Trigonal CoCrCl6 from first principles

CoCrCl6 was built from CoCrF6 (R-3; itself a constructed crystal) by replacing F by Cl.

Method
VASP relaxed the cell in r2SCAN, with PBE PAW potentials (Cl, Cr, Co), a 520 eV cutoff, Gaussian smearing of 0.1 eV. That geometry also served for PBEsol+SOC (VASP). A copy was also relaxed with PBEsol (GPAW).

Computing times, on virtual CPUs of a shared Intel Xeon server
Method | k-points | One run
r2SCAN (VASP) | 7×7×7 | not given
PBEsol (GPAW) | 7×7×7 | 4.3 min on 8 CPUs
PBEsol+SOC (VASP) | 7×7×7 | not given
SCAN (VASP) | 7×7×7 | not given
HSE03 (VASP) | 4×4×4 | not given
One run is the wall time to compute the 8-atom cell from scratch, at fixed geometry with those k-points, plus any analysis of its bands, orbitals and charges, which differs between methods.

r2SCAN tends to overstate a metal's moments. Optical values are for the mean permittivity over polarisations, from direct transitions, broadened by 0.1 eV or more, and lack excitons, local fields and phonons. They have a k-mesh of their own (10×10×10), which can leave them a few per cent off. Where d or f shells are partly filled, semilocal DFT can put their empty levels several eV too low, or make an insulator a metal, and the spectrum is then far off. Bulk CoCrCl6 was computed with one antiparallel order, which can lower its symmetry. At its relaxed geometry under PBEsol, the parallel order ends about 150 meV per magnetic atom higher, and no other order was tried.

Structure
data_CoCrCl6
_symmetry_space_group_name_H-M 'R-3'
_symmetry_Int_Tables_number 148
_cell_length_a 5.927
_cell_length_b 5.927
_cell_length_c 15.957
_cell_angle_alpha 90
_cell_angle_beta 90
_cell_angle_gamma 120
loop_
_atom_site_label
_atom_site_fract_x
_atom_site_fract_y
_atom_site_fract_z
Cl1 0.0124 0.3397 0.0837
Cr1 0 0 0.5
Co1 0 0 0

Properties
Formation energy (eV/atom): r2SCAN gives −1.026
Spin moment per atom (μB): r2SCAN gives 0.12, PBEsol gives 0.12, PBEsol+SOC gives 0.12
Volume per atom (Å³): r2SCAN gives 20.23, PBEsol gives 19.15
Reflectance at 589 nm (%): r2SCAN gives 20.2, PBEsol gives 27.6

It has no band gap in r2SCAN, and the states at the Fermi level are mainly Cl p and Co d. SOGGA11 in the program VASP disagrees on the volume per atom, giving 24.16 Å³. The hybrid HSE06 in the program VASP has no result, as it failed a test of convergence. PBEsol+DMFT in the program w2dynamics has no result, as it moved more charge than its fixed density allows.